Relaxed crystal structures

CaBi2TeSe3 (R-3m), relaxed in r2SCAN:
{"group": "R-3m", "cell": {"a": 4.235, "c": 82.827}, "sites": [["Ca", "6c", 0, 0, 0.1461], ["Bi", "6c", 0, 0, 0.3563], ["Bi", "6c", 0, 0, 0.4355], ["Te", "6c", 0, 0, 0.2888], ["Se", "3a", 0, 0, 0], ["Se", "3b", 0, 0, 0.5], ["Se", "6c", 0, 0, 0.0841], ["Se", "6c", 0, 0, 0.2075]]}

CaBi2TeSe3 (R3m), relaxed in r2SCAN:
{"group": "R3m", "cell": {"a": 4.238, "c": 41.475}, "sites": [["Ca", "3a", 0, 0, 0], ["Se", "3a", 0, 0, 0.7078], ["Bi", "3a", 0, 0, 0.4211], ["Se", "3a", 0, 0, 0.1241], ["Se", "3a", 0, 0, 0.2934], ["Bi", "3a", 0, 0, 0.5793], ["Te", "3a", 0, 0, 0.8698]]}

CaBi2TeSe3 (Pnma), relaxed in r2SCAN:
{"group": "Pnma", "cell": {"a": 13.077, "b": 4.207, "c": 15.417}, "sites": [["Ca", "4c", 0.7775, 0.25, 0.6472], ["Bi", "4c", 0.4284, 0.25, 0.1006], ["Bi", "4c", 0.4424, 0.25, 0.6102], ["Te", "4c", 0.2125, 0.25, 0.1871], ["Se", "4c", 0.1353, 0.25, 0.4694], ["Se", "4c", 0.5034, 0.25, 0.7914], ["Se", "4c", 0.4017, 0.25, 0.4194]]}

CaBi2TeSe3 (C2/m), relaxed in r2SCAN:
{"group": "C2/m", "cell": {"a": 14.192, "b": 4.224, "c": 16.609, "beta": 117.29}, "sites": [["Ca", "2a", 0, 0, 0], ["Ca", "2c", 0, 0, 0.5], ["Bi", "4i", 0.3558, 0, 0.1294], ["Bi", "4i", 0.2148, 0, 0.3746], ["Se", "4i", 0.0045, 0, 0.1792], ["Se", "4i", 0.3876, 0, 0.5464], ["Se", "4i", 0.3354, 0, 0.9586], ["Te", "4i", 0.8057, 0, 0.3025]]}

CaBi2TeSe3 (P3m1), relaxed in r2SCAN:
{"group": "P3m1", "cell": {"a": 4.232, "c": 123.922}, "sites": [["Se", "1a", 0, 0, 0], ["Bi", "1b", "1/3", "2/3", 0.0121], ["Se", "1c", "2/3", "1/3", 0.0279], ["Ca", "1a", 0, 0, 0.0415], ["Se", "1b", "1/3", "2/3", 0.0552], ["Ca", "1c", "2/3", "1/3", 0.069], ["Se", "1a", 0, 0, 0.0827], ["Ca", "1b", "1/3", "2/3", 0.0965], ["Se", "1c", "2/3", "1/3", 0.1102], ["Ca", "1a", 0, 0, 0.124], ["Se", "1b", "1/3", "2/3", 0.1377], ["Ca", "1c", "2/3", "1/3", 0.1514], ["Se", "1a", 0, 0, 0.1652], ["Ca", "1b", "1/3", "2/3", 0.1789], ["Se", "1c", "2/3", "1/3", 0.1926], ["Ca", "1a", 0, 0, 0.2064], ["Se", "1b", "1/3", "2/3", 0.2201], ["Ca", "1c", "2/3", "1/3", 0.2339], ["Se", "1a", 0, 0, 0.2476], ["Ca", "1b", "1/3", "2/3", 0.2614], ["Se", "1c", "2/3", "1/3", 0.2749], ["Bi", "1a", 0, 0, 0.2908], ["Se", "1b", "1/3", "2/3", 0.3029], ["Te", "1c", "2/3", "1/3", 0.3294], ["Bi", "1a", 0, 0, 0.3438], ["Se", "1b", "1/3", "2/3", 0.3591], ["Bi", "1c", "2/3", "1/3", 0.3745], ["Te", "1a", 0, 0, 0.3889], ["Se", "1b", "1/3", "2/3", 0.415], ["Bi", "1c", "2/3", "1/3", 0.4272], ["Se", "1a", 0, 0, 0.4427], ["Bi", "1b", "1/3", "2/3", 0.4581], ["Se", "1c", "2/3", "1/3", 0.4704], ["Te", "1a", 0, 0, 0.4964], ["Bi", "1b", "1/3", "2/3", 0.5108], ["Se", "1c", "2/3", "1/3", 0.5262], ["Bi", "1a", 0, 0, 0.5415], ["Te", "1b", "1/3", "2/3", 0.556], ["Se", "1c", "2/3", "1/3", 0.582], ["Bi", "1a", 0, 0, 0.5942], ["Se", "1b", "1/3", "2/3", 0.6097], ["Bi", "1c", "2/3", "1/3", 0.6251], ["Se", "1a", 0, 0, 0.6373], ["Te", "1b", "1/3", "2/3", 0.6633], ["Bi", "1c", "2/3", "1/3", 0.6778], ["Se", "1a", 0, 0, 0.6931], ["Bi", "1b", "1/3", "2/3", 0.7085], ["Te", "1c", "2/3", "1/3", 0.7229], ["Se", "1a", 0, 0, 0.749], ["Bi", "1b", "1/3", "2/3", 0.7612], ["Se", "1c", "2/3", "1/3", 0.7766], ["Bi", "1a", 0, 0, 0.7921], ["Se", "1b", "1/3", "2/3", 0.8043], ["Te", "1c", "2/3", "1/3", 0.8303], ["Bi", "1a", 0, 0, 0.8448], ["Se", "1b", "1/3", "2/3", 0.8601], ["Bi", "1c", "2/3", "1/3", 0.8755], ["Te", "1a", 0, 0, 0.8899], ["Se", "1b", "1/3", "2/3", 0.9161], ["Bi", "1c", "2/3", "1/3", 0.9283], ["Se", "1a", 0, 0, 0.9437], ["Bi", "1b", "1/3", "2/3", 0.9591], ["Te", "1c", "2/3", "1/3", 0.9736]]}

CaBi2TeSe3 (P2/m), relaxed in r2SCAN:
{"group": "P2/m", "cell": {"a": 7.331, "b": 4.238, "c": 14.2, "beta": 101}, "sites": [["Ca", "1a", 0, 0, 0], ["Ca", "1e", 0.5, 0.5, 0], ["Se", "2m", 0.7109, 0, 0.1198], ["Se", "2n", 0.2113, 0.5, 0.1215], ["Bi", "2m", 0.4329, 0, 0.2592], ["Bi", "2n", 0.9265, 0.5, 0.2625], ["Te", "2m", 0.1442, 0, 0.3888], ["Se", "2n", 0.6352, 0.5, 0.3683]]}

CaBi2TeSe3 (Pm), relaxed in r2SCAN:
{"group": "Pm", "cell": {"a": 7.395, "b": 4.25, "c": 13.817, "beta": 100.37}, "sites": [["Ca", "1a", 0, 0, 0], ["Bi", "1b", 0.4991, 0.5, 0.0071], ["Se", "1a", 0.7153, 0, 0.1238], ["Se", "1b", 0.205, 0.5, 0.1205], ["Bi", "1a", 0.4149, 0, 0.2839], ["Ca", "1b", 0.9264, 0.5, 0.268], ["Se", "1a", 0.1284, 0, 0.3777], ["Se", "1b", 0.6224, 0.5, 0.381], ["Se", "1a", 0.2967, 0, 0.8797], ["Se", "1b", 0.7881, 0.5, 0.8768], ["Bi", "1a", 0.5741, 0, 0.7318], ["Bi", "1b", 0.0738, 0.5, 0.7277], ["Te", "1a", 0.8638, 0, 0.6006], ["Te", "1b", 0.3636, 0.5, 0.6011]]}

CaBi2TeSe3 (R3m), relaxed in r2SCAN+rVV10:
{"group": "R3m", "cell": {"a": 4.217, "c": 40.494}, "sites": [["Ca", "3a", 0, 0, 0], ["Se", "3a", 0, 0, 0.7087], ["Bi", "3a", 0, 0, 0.4228], ["Se", "3a", 0, 0, 0.1268], ["Se", "3a", 0, 0, 0.2928], ["Bi", "3a", 0, 0, 0.5776], ["Te", "3a", 0, 0, 0.867]]}

CaBi2TeSe3 (R3m), relaxed in r2SCAN:
{"group": "R3m", "cell": {"a": 4.235, "c": 82.728}, "sites": [["Ca", "3a", 0, 0, 0], ["Ca", "3a", 0, 0, 0.2922], ["Bi", "3a", 0, 0, 0.5023], ["Bi", "3a", 0, 0, 0.5814], ["Bi", "3a", 0, 0, 0.7105], ["Bi", "3a", 0, 0, 0.7895], ["Te", "3a", 0, 0, 0.0653], ["Te", "3a", 0, 0, 0.8573], ["Se", "3a", 0, 0, 0.1458], ["Se", "3a", 0, 0, 0.2299], ["Se", "3a", 0, 0, 0.3533], ["Se", "3a", 0, 0, 0.4379], ["Se", "3a", 0, 0, 0.6458], ["Se", "3a", 0, 0, 0.9382]]}
